Relaxed crystal structures

Lu2Co2Al (Immm), relaxed in r2SCAN:
{"group": "Immm", "cell": {"a": 4.05, "b": 5.264, "c": 8.191}, "sites": [["Lu", "4i", 0, 0, 0.2941], ["Co", "4g", 0, 0.285, 0], ["Al", "2b", 0, 0.5, 0.5]]}
